Relaxed crystal structures

SrPrCrO4 (I4mm), relaxed in r2SCAN:
{"group": "I4mm", "cell": {"a": 3.847, "c": 12.372}, "sites": [["Sr", "2a", 0, 0, 0], ["Pr", "2a", 0, 0, 0.2819], ["Cr", "2a", 0, 0, 0.6396], ["O", "2a", 0, 0, 0.4729], ["O", "2a", 0, 0, 0.8049], ["O", "4b", 0, 0.5, 0.1482]]}

CaPrCo2O6 (R32), relaxed in r2SCAN:
{"group": "R32", "cell": {"a": 5.366, "c": 12.843}, "sites": [["Pr", "3a", 0, 0, 0], ["Ca", "3b", 0, 0, 0.5], ["Co", "6c", 0, 0, 0.2502], ["O", "9d", 0.5551, 0, 0], ["O", "9e", 0.437, 0, 0.5]]}

CaPrNi2O6 (R32), relaxed in r2SCAN:
{"group": "R32", "cell": {"a": 5.369, "c": 12.701}, "sites": [["Pr", "3a", 0, 0, 0], ["Ca", "3b", 0, 0, 0.5], ["Ni", "6c", 0, 0, 0.2499], ["O", "9d", 0.5577, 0, 0], ["O", "9e", 0.4337, 0, 0.5]]}

PrTmCo2O6 (R3), relaxed in r2SCAN:
{"group": "R3", "cell": {"a": 5.348, "c": 12.666}, "sites": [["Pr", "3a", 0, 0, 0.004], ["Tm", "3a", 0, 0, 0.5179], ["Co", "3a", 0, 0, 0.2515], ["Co", "3a", 0, 0, 0.7533], ["O", "9b", 0.5718, 0.0123, -0.0045], ["O", "9b", 0.4119, 0.0014, 0.5003]]}

NaPrNi2O6 (R32), relaxed in r2SCAN:
{"group": "R32", "cell": {"a": 5.315, "c": 12.57}, "sites": [["Pr", "3a", 0, 0, 0], ["Na", "3b", 0, 0, 0.5], ["Ni", "6c", 0, 0, 0.2497], ["O", "9d", 0.5595, 0, 0], ["O", "9e", 0.4259, 0, 0.5]]}

PrCo3O6 (Cm), relaxed in r2SCAN:
{"group": "Cm", "cell": {"a": 4.894, "b": 8.459, "c": 5.771, "beta": 106.37}, "sites": [["Pr", "2a", 0.17, 0, 0.51], ["Co", "2a", -0.0036, 0, -0.0047], ["Co", "4b", 0.0018, 0.3328, 0.0069], ["O", "2a", 0.3892, 0, 0.1823], ["O", "4b", 0.395, 0.3351, 0.1837], ["O", "2a", 0.6048, 0, 0.8231], ["O", "4b", 0.6081, 0.331, 0.8222]]}

PrCdCo2O6 (R32), relaxed in r2SCAN:
{"group": "R32", "cell": {"a": 5.349, "c": 12.902}, "sites": [["Pr", "3a", 0, 0, 0], ["Cd", "3b", 0, 0, 0.5], ["Co", "6c", 0, 0, 0.2509], ["O", "9d", 0.5597, 0, 0], ["O", "9e", 0.4219, 0, 0.5]]}
